Relaxed structures from a DFT study of an O vacancy near the interface of monoclinic HfO2(001) on amorphous SiO2

They can include metastable forms and reference structures, such as a clean host or a free molecule. Learned potentials proposed many of the starting structures, and made any amorphous part.

A periodic cell (Hf50O177Si39, charge -2), relaxed in r2SCAN:
266
Lattice="11.4649 0 0 0.1224 11.5557 0 0 0 26.6217" pbc="T T T"
O 10.494 1.751 0.116
O 0.533 3.975 0.051
O 2.578 8.674 0.133
O 7.958 8.726 0.075
O 3.477 11.269 0.095
O 1.141 6.61 0.161
O 6.164 4.174 0.288
O 9.657 5.142 0.512
O 7.491 0.216 0.624
O 2.799 2.236 0.581
Hf 5.698 11.372 0.74
O 5.347 7.104 0.846
Hf 3.41 6.827 0.943
Hf 10.487 8.953 1.077
Hf 0.783 2.182 1.242
Hf 7.803 4.465 1.207
Hf 9.136 0.741 1.449
Hf 4.755 3.234 1.403
Hf 0.11 5.495 1.55
Hf 6.89 7.96 1.632
Hf 2.452 10.089 1.645
O 3.591 4.913 1.723
O 1.153 0.224 1.781
O 8.313 2.653 1.826
O 10.435 7.13 1.935
O 5.966 9.715 1.914
O 0.741 8.986 2.106
O 5.528 1.481 2.374
O 7.75 6.12 2.45
O 0.95 3.744 2.548
O 10.168 10.698 2.465
O 3.374 8.382 2.56
O 4.024 11.031 2.692
O 10.835 1.743 2.751
O 6.305 4.022 2.82
O 1.692 6.309 2.751
O 8.615 8.637 2.818
O 8.14 0.534 3.312
O 3.653 2.93 3.284
O 10.361 5.067 3.297
O 5.961 7.59 3.536
Hf 7.149 2.287 3.673
Hf 2.615 4.666 3.666
Hf 9.45 6.929 3.71
Hf 4.875 9.338 3.736
Hf 0.41 11.518 3.718
O 1.837 10.1 3.89
Hf 4.001 1.081 4.007
Hf 1.689 8.055 4.013
Hf 8.691 10.26 4.094
Hf 10.878 3.319 4.155
Hf 6.312 5.692 4.15
O 1.949 1.067 4.311
O 8.866 3.014 4.522
O 4.321 5.428 4.455
O 11.18 7.654 4.481
O 6.673 10.041 4.482
O 5.884 1.315 5.053
O 1.311 3.655 5.118
O 8.213 5.895 5.131
O 3.67 8.235 5.144
O 10.579 10.501 5.078
O 11.163 1.415 5.346
O 4.38 10.74 5.325
O 6.599 3.774 5.388
O 2.036 6.074 5.367
O 8.925 8.358 5.424
O 3.624 1.999 5.959
O 10.501 4.326 6.001
O 1.359 8.765 6.032
O 8.299 11.274 5.961
O 5.95 6.57 6.073
Hf 1.617 1.766 6.256
Hf 8.484 4.04 6.333
Hf 3.898 6.389 6.322
Hf 10.835 8.6 6.343
Hf 6.28 10.969 6.278
Hf 9.912 0.396 6.707
Hf 5.331 2.762 6.713
Hf 3.076 9.648 6.653
Hf 0.782 5.06 6.752
Hf 7.683 7.332 6.785
O 2.056 11.415 6.948
O 8.963 2.214 7.139
O 4.336 4.534 7.116
O 6.702 9.117 7.107
O 11.231 6.794 7.192
O 6.221 1.052 7.673
O 1.665 3.357 7.717
O 10.876 10.256 7.663
O 8.565 5.642 7.787
O 3.999 7.963 7.756
O 4.765 10.536 7.909
O 0.099 1.299 7.958
O 7.017 3.625 7.999
O 2.424 5.938 8.018
O 9.344 8.183 8.064
O 2.05 9.336 8.517
O 8.842 0.077 8.551
O 4.309 2.455 8.572
O 11.166 4.701 8.646
O 6.659 7.036 8.709
Hf 1.085 11.109 8.846
Hf 7.913 1.863 8.894
Hf 3.315 4.218 8.943
Hf 5.651 8.814 8.909
Hf 10.223 6.493 9.051
Hf 4.712 0.596 9.259
Hf 0.165 2.886 9.36
Hf 7.1 5.202 9.42
Hf 2.495 7.57 9.41
Hf 9.381 9.821 9.354
O 2.701 0.294 9.619
O 7.386 9.534 9.727
O 9.637 2.439 9.876
O 5.091 4.903 9.852
O 0.519 7.138 9.877
O 11.264 10.12 10.207
O 6.597 0.822 10.259
O 2.025 3.169 10.306
O 8.953 5.377 10.418
O 4.419 7.73 10.392
O 0.458 0.983 10.547
O 7.325 3.286 10.536
O 5.123 10.229 10.494
O 2.814 5.596 10.62
O 9.682 7.902 10.756
O 4.323 1.591 11.081
O 2.103 8.832 11.104
O 8.97 10.931 11.161
O 11.252 3.862 11.272
Hf 2.318 1.206 11.499
O 6.706 6.112 11.542
Hf 9.211 3.619 11.581
Hf 4.703 5.922 11.604
Hf 7.055 10.442 11.588
Hf 0.114 8.245 11.69
Hf 6.132 2.181 11.783
Hf 10.759 11.519 11.824
Hf 3.844 9.454 11.876
Hf 1.556 4.577 12.014
O 3.007 11.131 12.33
Hf 8.416 7.018 12.366
O 7.519 8.744 12.382
O 5.004 3.837 12.483
O 1.455 6.866 12.553
O 11.024 9.824 12.716
O 9.638 1.635 12.8
O 2.534 2.873 12.844
O 7.199 0.65 12.884
O 3.991 7.726 13.016
O 7.606 3.057 13.053
O 9.356 4.921 13.095
O 5.446 10.487 13.076
O 0.694 0.659 13.152
O 10.489 7.06 13.19
O 3.288 5.392 13.262
Si 3.993 3.083 13.532
O 4.774 1.578 13.622
Si 8.246 1.685 13.638
Si 2.703 6.879 13.577
O 0.493 4.775 13.665
Si 10.595 5.565 13.934
Si 5.026 0.024 14.228
O 1.594 9.815 14.273
O 8.084 6.92 14.369
Si 0.827 11.283 14.457
O 3.876 3.508 15.047
O 10.778 11.033 15.042
O 2.266 7.383 15.062
O 3.918 11.014 15.076
O 8.197 1.647 15.268
O 6.133 0.2 15.387
O 10.388 5.339 15.537
Si 1.589 8.782 15.534
O 8.936 9.132 15.554
O 1.514 0.393 15.725
Si 8.241 7.66 15.768
O 11.503 8.651 15.961
Si 10.333 9.792 15.993
Si 6.884 1.347 16.221
Si 2.897 11.097 16.305
O 5.986 2.698 16.418
O 6.787 7.818 16.443
Si 4.6 3.553 16.474
O 2.437 9.572 16.686
O 4.803 5.124 16.778
O 9.083 6.923 16.979
Si 10.276 5.838 17.064
O 3.524 2.942 17.505
O 0.213 6.515 17.513
O 10.217 10.375 17.481
O 3.423 0.292 17.57
O 7.202 0.755 17.694
O 4.583 7.675 17.668
Si 6.093 8.288 17.806
Si 4.234 6.107 17.938
O 6.315 9.879 17.877
O 2.657 5.922 18.133
O 10.021 4.703 18.24
Si 3.085 1.664 18.375
O 1.51 1.674 18.703
Si 1.236 6.354 18.745
Si 7.029 11.064 18.718
Si 10.064 10.591 19.06
O 6.656 7.684 19.215
O 5.02 5.625 19.262
O 8.467 10.672 19.374
O 10.727 0.383 19.465
O 1.386 7.749 19.523
O 3.991 1.722 19.693
Si 10.719 4.397 19.71
O 0.653 5.22 19.738
Si 0.393 1.462 19.865
O 10.77 9.368 19.855
O 5.949 11.376 19.875
O 11.053 2.848 19.985
Si 6.156 6.415 20.094
O 7.41 5.457 20.363
Si 0.759 8.914 20.43
O 1.825 10.147 20.401
Si 4.825 0.779 20.701
O 9.806 4.849 20.964
O 1.186 0.992 21.218
O 5.84 1.702 21.533
O 5.45 6.808 21.504
Si 8.341 5 21.612
Si 2.195 11.213 21.586
O 3.8 11.533 21.552
O 5.239 4.188 21.982
O 0.587 8.422 21.956
O 7.759 3.561 22.157
Si 6.249 2.993 22.401
Si 5.031 5.682 22.602
O 8.302 6.152 22.756
O 1.721 10.529 22.988
O 3.527 5.783 23.108
Si 0.786 9.205 23.369
O 6.05 2.481 23.925
O 6.004 5.798 23.881
O 10.801 9.669 23.905
Si 7.403 6.565 24.079
O 7.111 8.142 24.248
O 10.225 0.567 24.348
O 11.218 2.927 24.423
O 1.677 4.658 24.389
O 1.406 8.232 24.483
O 3.543 1.415 24.619
Si 3.183 5.173 24.589
O 8.352 10.351 24.555
O 10.664 5.471 24.798
Si 9.901 10.63 24.839
Si 4.805 2.432 24.944
O 4.112 3.881 24.959
Si 0.281 4.327 25.079
Si 11.114 1.551 25.225
Si 7.303 9.368 25.331
O 8.13 5.979 25.397
O 1.158 1.045 25.702
O 3.47 6.252 25.691
O 5.981 10.195 25.739
Si 9.719 6.343 25.879
Si 2.792 1.053 26.021
Si 1.085 8.169 26.13
O 5.228 1.829 26.401
O 10.153 10.606 26.444

A periodic cell (Hf50O177Si39, charge +2), relaxed in HSE06:
266
Lattice="11.4649 0 0 0.1224 11.5557 0 0 0 26.6217" pbc="T T T"
O 8.123 8.757 0.04
O 10.596 1.799 0.054
O 3.513 11.192 0.078
O 2.548 8.324 0.216
O 6.312 4.136 0.337
O 9.67 5.221 0.286
O 0.422 9.299 0.367
O 2.819 2.185 0.552
O 5.451 7.098 0.555
O 7.48 0.22 0.683
Hf 5.714 11.365 0.766
Hf 3.638 6.774 1.139
Hf 9.965 9.155 1.121
Hf 0.845 2.175 1.209
Hf 7.89 4.452 1.278
Hf 9.152 0.807 1.404
Hf 4.839 3.171 1.43
Hf 0.063 5.516 1.543
Hf 2.393 10.045 1.545
Hf 6.84 7.941 1.605
O 1.218 0.25 1.786
O 8.404 2.653 1.833
O 3.822 4.903 1.873
O 10.552 7.323 1.878
O 5.951 9.69 1.937
O 5.514 1.418 2.415
O 7.777 6.173 2.393
O 10.141 10.671 2.413
O 0.91 3.771 2.485
O 1.702 6.28 2.573
O 3.327 8.357 2.567
O 10.878 1.696 2.728
O 8.597 8.665 2.743
O 3.888 10.911 2.74
O 6.379 3.966 2.84
O 10.283 5.056 3.072
O 3.543 2.813 3.21
O 1.215 9.674 3.195
O 8.189 0.534 3.296
O 5.823 7.481 3.356
Hf 7.178 2.248 3.742
Hf 2.644 4.579 3.66
Hf 9.475 6.957 3.693
Hf 0.375 11.538 3.685
Hf 4.876 9.318 3.755
Hf 3.994 1.019 4.048
Hf 1.772 7.9 4.125
Hf 10.88 3.307 4.156
Hf 6.312 5.645 4.176
Hf 8.652 10.291 4.159
O 1.966 0.732 4.412
O 8.892 3.008 4.511
O 4.327 5.317 4.504
O 11.232 7.514 4.49
O 6.669 9.959 4.503
O 10.557 10.546 5.04
O 5.883 1.287 5.054
O 1.328 3.61 5.058
O 8.22 5.918 5.055
O 3.653 8.228 5.136
O 11.181 1.462 5.324
O 2.063 6.064 5.308
O 4.394 10.706 5.33
O 6.636 3.754 5.393
O 8.98 8.361 5.355
O 3.615 2.03 5.886
O 10.513 4.41 5.881
O 1.367 8.964 5.851
O 8.283 11.291 5.938
O 5.958 6.604 5.998
Hf 1.618 1.723 6.302
Hf 10.86 8.609 6.337
Hf 6.275 10.949 6.334
Hf 8.504 4.039 6.356
Hf 3.93 6.341 6.365
Hf 9.918 0.41 6.739
Hf 5.33 2.743 6.745
Hf 3.112 9.639 6.746
Hf 0.779 5.055 6.777
Hf 7.699 7.343 6.794
O 2.153 11.432 7.034
O 9 2.236 7.138
O 4.396 4.534 7.143
O 6.731 9.117 7.111
O 11.333 6.849 7.196
O 10.888 10.253 7.626
O 6.21 1.035 7.671
O 1.66 3.341 7.688
O 8.573 5.649 7.723
O 4.006 7.944 7.745
O 0.117 1.268 7.942
O 4.782 10.504 7.923
O 7.037 3.604 7.993
O 2.447 5.904 7.981
O 9.362 8.178 8.008
O 8.838 0.072 8.512
O 4.277 2.426 8.534
O 1.996 9.282 8.466
O 11.153 4.689 8.565
O 6.67 7.022 8.652
Hf 7.919 1.86 8.925
Hf 1.099 11.101 8.889
Hf 3.329 4.208 8.972
Hf 5.671 8.796 8.953
Hf 10.23 6.501 9.06
Hf 4.694 0.591 9.31
Hf 0.156 2.887 9.383
Hf 7.103 5.197 9.44
Hf 9.372 9.809 9.375
Hf 2.487 7.547 9.455
O 2.704 0.255 9.671
O 7.384 9.534 9.73
O 9.642 2.422 9.873
O 5.097 4.887 9.853
O 0.524 7.09 9.895
O 11.255 10.137 10.19
O 6.584 0.852 10.261
O 2.025 3.186 10.3
O 8.977 5.345 10.335
O 4.431 7.736 10.373
O 0.47 0.998 10.549
O 7.341 3.289 10.536
O 5.133 10.234 10.507
O 2.833 5.612 10.599
O 9.688 7.919 10.697
O 4.314 1.616 11.078
O 2.112 8.838 11.069
O 8.966 10.958 11.126
O 11.25 3.875 11.229
O 6.723 6.127 11.494
Hf 2.314 1.229 11.557
Hf 9.214 3.627 11.593
Hf 4.712 5.928 11.617
Hf 7.052 10.486 11.611
Hf 0.097 8.26 11.691
Hf 6.122 2.214 11.815
Hf 10.749 11.55 11.836
Hf 3.845 9.482 11.9
Hf 1.553 4.603 12.024
O 2.993 11.14 12.335
Hf 8.368 7.058 12.45
O 7.502 8.788 12.383
O 5.01 3.883 12.466
O 1.445 6.874 12.534
O 11.004 9.842 12.685
O 9.628 1.668 12.793
O 7.203 0.689 12.88
O 2.555 2.92 12.877
O 7.614 3.085 13.05
O 3.987 7.715 12.979
O 9.325 4.988 13.053
O 5.433 10.559 13.072
O 0.684 0.663 13.156
O 3.269 5.402 13.233
O 10.451 7.107 13.172
O 4.77 1.649 13.634
Si 4.014 3.176 13.572
O 0.445 4.793 13.616
Si 2.692 6.892 13.565
Si 8.245 1.717 13.66
Si 10.571 5.609 13.91
Si 5.017 0.084 14.25
O 1.578 9.823 14.253
O 7.96 6.947 14.395
Si 0.806 11.283 14.471
O 2.256 7.397 15.033
O 10.753 11.021 15.028
O 4.038 3.709 15.053
O 3.9 11.076 15.07
O 8.194 1.679 15.277
O 6.13 0.256 15.39
O 10.388 5.421 15.496
Si 1.579 8.792 15.518
O 8.928 9.097 15.514
O 1.486 0.382 15.734
Si 8.158 7.684 15.809
O 11.499 8.659 15.942
Si 10.307 9.774 15.978
Si 6.891 1.379 16.253
Si 2.88 11.098 16.307
O 6.01 2.728 16.477
Si 4.636 3.595 16.544
O 6.75 7.931 16.537
O 2.444 9.564 16.656
Si 10.217 5.858 17.036
O 8.98 6.882 16.973
O 4.845 5.099 17.076
O 3.472 2.889 17.395
O 10.143 10.324 17.468
O 3.379 0.262 17.596
O 0.086 6.596 17.57
O 7.203 0.756 17.706
O 4.528 7.696 17.706
Si 6.01 8.344 17.898
O 6.191 9.937 18.01
O 9.992 4.639 18.113
O 2.544 5.976 18.077
Si 4.131 6.164 18.075
Si 3.029 1.666 18.328
O 1.452 1.69 18.63
Si 1.142 6.362 18.757
Si 6.989 11.117 18.774
Si 10.006 10.574 19.039
O 6.521 7.745 19.337
O 10.698 0.352 19.406
O 8.425 10.673 19.398
Si 10.655 4.347 19.584
O 4.696 5.862 19.562
O 1.31 7.694 19.642
O 3.913 1.776 19.66
O 0.582 5.168 19.688
Si 0.333 1.46 19.775
O 10.959 2.813 19.912
O 10.717 9.367 19.859
O 5.982 11.548 19.962
Si 5.994 6.518 20.248
O 7.182 5.434 20.331
O 1.785 10.124 20.443
Si 0.688 8.921 20.45
Si 4.753 0.892 20.706
O 9.676 4.814 20.777
O 1.128 1.026 21.139
O 3.614 0.047 21.544
Si 8.261 5.04 21.456
Si 2.137 11.279 21.535
O 5.643 1.899 21.595
O 5.564 6.894 21.788
O 0.459 8.516 22.017
O 7.675 3.685 22.186
O 5.141 4.339 22.372
Si 6.185 3.102 22.489
O 8.428 6.322 22.477
Si 5.261 5.836 22.978
O 1.592 10.686 22.981
Si 0.705 9.367 23.351
O 3.924 6.146 23.806
Si 7.748 6.822 23.852
O 6.095 2.512 24.013
O 6.494 5.825 24.056
O 7.137 8.288 24.139
O 10.744 9.657 24.096
O 1.938 4.521 24.196
O 10.234 0.607 24.301
O 0.141 2.701 24.312
O 10.829 5.1 24.449
O 1.436 8.466 24.492
O 8.268 10.496 24.521
O 3.592 1.471 24.66
Si 9.806 10.745 24.825
Si 0.57 4.123 24.898
Si 3.255 5.146 24.876
Si 4.87 2.445 25.027
O 8.924 6.776 24.985
Si 11.243 1.441 25.194
O 4.24 3.919 25.314
Si 7.322 9.422 25.282
Si 10.175 6.016 25.568
O 1.214 0.837 25.733
O 5.997 10.109 25.835
Si 2.835 0.994 26.01
Si 1.139 8.19 26.035
O 2.787 5.945 26.174
O 11.506 6.892 26.162
O 9.932 10.794 26.45
O 5.283 1.776 26.462
O 0.637 4.066 26.557

A periodic cell (Hf50O177Si39, charge +1, net moment 1 μB), relaxed in HSE06:
266
Lattice="11.4649 0 0 0.1224 11.5557 0 0 0 26.6217" pbc="T T T"
O 0.55 4.061 0.036
O 0.85 6.727 0.01
O 10.508 1.826 0.096
O 8.172 8.743 0.084
O 3.469 11.283 0.074
O 2.828 8.543 0.156
O 6.121 4.133 0.314
O 0.541 9.278 0.425
O 2.804 2.267 0.537
O 9.633 5.186 0.532
O 7.469 0.265 0.625
O 5.57 7.043 0.675
Hf 5.709 11.394 0.7
Hf 3.698 6.795 1.005
Hf 10.046 9.158 1.119
Hf 0.797 2.225 1.218
Hf 7.716 4.489 1.252
Hf 9.118 0.843 1.415
Hf 4.715 3.164 1.404
Hf 0.127 5.583 1.552
Hf 2.419 10.091 1.559
Hf 6.895 8.007 1.691
O 1.205 0.299 1.779
O 8.306 2.697 1.815
O 3.683 4.922 1.793
O 10.539 7.348 1.896
O 5.933 9.741 1.922
O 5.479 1.437 2.373
O 10.144 10.712 2.412
O 0.926 3.78 2.527
O 7.768 6.177 2.458
O 3.336 8.364 2.576
O 10.841 1.744 2.739
O 1.693 6.302 2.732
O 6.315 4.021 2.837
O 8.632 8.706 2.768
O 3.878 10.95 2.763
O 3.547 2.857 3.236
O 10.366 5.143 3.231
O 1.236 9.721 3.227
O 8.162 0.569 3.293
O 5.889 7.566 3.443
Hf 0.248 0.021 3.676
Hf 7.16 2.304 3.714
Hf 2.628 4.634 3.682
Hf 9.503 6.967 3.718
Hf 4.863 9.353 3.759
Hf 3.991 1.055 4.043
Hf 1.793 7.93 4.127
Hf 10.879 3.367 4.162
Hf 6.325 5.688 4.191
Hf 8.66 10.325 4.157
O 1.962 0.778 4.412
O 8.874 3.052 4.504
O 4.33 5.394 4.483
O 11.239 7.591 4.513
O 6.669 10.016 4.495
O 5.879 1.325 5.042
O 10.559 10.58 5.047
O 1.326 3.651 5.093
O 8.231 5.946 5.109
O 3.665 8.261 5.158
O 11.181 1.483 5.335
O 4.392 10.736 5.343
O 6.624 3.788 5.39
O 2.071 6.096 5.375
O 8.977 8.394 5.385
O 3.613 2.05 5.899
O 10.513 4.392 5.95
O 1.379 8.987 5.889
O 8.287 11.316 5.949
O 5.967 6.612 6.039
Hf 1.613 1.75 6.298
Hf 10.872 8.632 6.342
Hf 6.281 10.97 6.326
Hf 8.5 4.064 6.36
Hf 3.938 6.367 6.377
Hf 9.925 0.436 6.731
Hf 5.329 2.764 6.734
Hf 0.786 5.075 6.791
Hf 7.713 7.362 6.805
Hf 3.115 9.664 6.752
O 2.149 11.455 7.04
O 8.985 2.248 7.136
O 4.382 4.547 7.141
O 6.729 9.135 7.114
O 11.326 6.866 7.214
O 10.89 10.281 7.638
O 6.214 1.058 7.667
O 1.662 3.36 7.706
O 8.58 5.662 7.762
O 4.009 7.965 7.764
O 0.116 1.294 7.949
O 4.791 10.525 7.931
O 7.033 3.628 7.996
O 2.456 5.923 8.02
O 9.367 8.197 8.034
O 8.845 0.092 8.524
O 4.285 2.442 8.537
O 2.009 9.305 8.493
O 11.169 4.717 8.605
O 6.676 7.041 8.677
Hf 7.92 1.878 8.916
Hf 1.097 11.119 8.884
Hf 3.331 4.218 8.978
Hf 5.675 8.812 8.952
Hf 10.238 6.519 9.072
Hf 4.705 0.607 9.299
Hf 0.164 2.904 9.382
Hf 7.105 5.213 9.448
Hf 9.382 9.834 9.37
Hf 2.496 7.562 9.46
O 2.711 0.265 9.666
O 7.395 9.547 9.731
O 9.645 2.446 9.871
O 5.1 4.898 9.863
O 0.534 7.109 9.915
O 11.263 10.146 10.2
O 6.592 0.856 10.259
O 2.027 3.193 10.302
O 8.974 5.38 10.384
O 4.435 7.746 10.389
O 0.471 1.003 10.549
O 7.345 3.299 10.536
O 5.142 10.24 10.514
O 2.839 5.615 10.627
O 9.7 7.923 10.724
O 4.32 1.631 11.069
O 2.118 8.84 11.097
O 8.974 10.959 11.139
O 11.257 3.879 11.249
Hf 2.321 1.221 11.536
O 6.722 6.122 11.51
Hf 9.221 3.63 11.595
Hf 4.714 5.929 11.633
Hf 7.065 10.471 11.612
Hf 0.116 8.256 11.712
Hf 6.132 2.21 11.806
Hf 10.759 11.545 11.837
Hf 3.859 9.475 11.903
Hf 1.556 4.605 12.036
O 3.018 11.145 12.338
Hf 8.407 7.041 12.402
O 7.52 8.768 12.374
O 5.011 3.869 12.492
O 1.464 6.877 12.566
O 11.017 9.842 12.702
O 9.636 1.662 12.798
O 2.544 2.903 12.847
O 7.208 0.683 12.881
O 7.617 3.08 13.046
O 4.005 7.71 12.993
O 9.347 4.96 13.079
O 5.453 10.524 13.085
O 0.693 0.658 13.154
O 10.48 7.082 13.178
O 3.284 5.396 13.267
Si 3.997 3.122 13.549
O 4.779 1.614 13.6
O 0.467 4.788 13.647
Si 2.714 6.888 13.588
Si 8.249 1.714 13.654
Si 10.583 5.592 13.937
Si 5.029 0.065 14.24
O 1.597 9.826 14.266
O 8.049 6.931 14.367
Si 0.82 11.285 14.47
O 3.897 3.538 15.059
O 2.296 7.41 15.06
O 10.776 11.02 15.052
O 3.914 11.069 15.073
O 8.194 1.69 15.275
O 6.134 0.261 15.385
O 10.398 5.386 15.531
Si 1.608 8.803 15.536
O 8.959 9.101 15.542
O 1.502 0.406 15.722
Si 8.21 7.666 15.777
O 11.529 8.653 15.959
Si 10.341 9.771 16.003
Si 6.883 1.397 16.239
Si 2.892 11.128 16.305
O 5.992 2.748 16.439
O 6.759 7.878 16.431
Si 4.6 3.59 16.5
O 2.454 9.598 16.676
O 4.77 5.16 16.809
O 9.011 6.886 16.978
Si 10.238 5.846 17.07
O 3.518 2.966 17.51
O 10.201 10.318 17.498
O 3.398 0.323 17.573
O 0.131 6.563 17.572
O 7.19 0.786 17.701
O 4.557 7.714 17.659
Si 6.06 8.33 17.796
Si 4.18 6.159 17.944
O 6.282 9.917 17.889
O 2.6 6.001 18.123
O 9.996 4.674 18.204
Si 3.053 1.694 18.369
O 1.477 1.711 18.681
Si 7.008 11.097 18.722
Si 1.179 6.363 18.774
Si 10.035 10.584 19.065
O 6.624 7.714 19.202
O 4.934 5.691 19.293
O 10.721 0.367 19.436
O 8.442 10.695 19.376
O 1.301 7.706 19.645
O 3.935 1.734 19.703
Si 10.689 4.371 19.669
O 0.631 5.17 19.716
Si 0.359 1.467 19.829
O 10.716 9.381 19.915
O 5.936 11.417 19.884
O 10.988 2.826 19.975
Si 6.109 6.46 20.075
O 7.346 5.476 20.341
Si 0.692 8.914 20.492
O 1.785 10.118 20.459
Si 4.779 0.792 20.692
O 9.765 4.849 20.912
O 1.157 1.007 21.186
Si 8.304 4.994 21.541
O 5.445 6.849 21.515
O 5.762 1.727 21.552
Si 2.16 11.243 21.573
O 3.765 11.536 21.554
O 5.182 4.223 22.026
O 7.71 3.58 22.123
O 0.503 8.488 22.052
Si 6.206 3.016 22.38
Si 5.009 5.731 22.595
O 8.3 6.136 22.718
O 1.657 10.631 23.016
O 3.54 5.888 23.19
Si 0.749 9.322 23.406
O 6.054 2.511 23.924
O 5.978 5.854 23.885
Si 7.402 6.551 24.004
O 10.786 9.701 24.074
O 10.202 0.649 24.315
O 1.695 4.67 24.33
O 7.228 8.122 24.285
O 11.259 2.95 24.405
O 8.307 10.409 24.516
O 3.536 1.436 24.596
Si 3.19 5.175 24.606
O 1.419 8.409 24.559
O 10.665 5.435 24.723
Si 9.835 10.751 24.825
Si 4.806 2.442 24.918
O 4.12 3.896 24.981
Si 0.336 4.331 25.049
Si 11.125 1.587 25.205
O 8.098 5.913 25.338
Si 7.374 9.357 25.323
O 1.153 1.063 25.701
Si 9.647 6.083 25.785
O 3.312 6.171 25.826
O 6.037 10.07 25.826
Si 2.79 1.074 25.988
Si 1.37 8.168 26.148
O 5.211 1.801 26.376
O 9.973 10.784 26.445
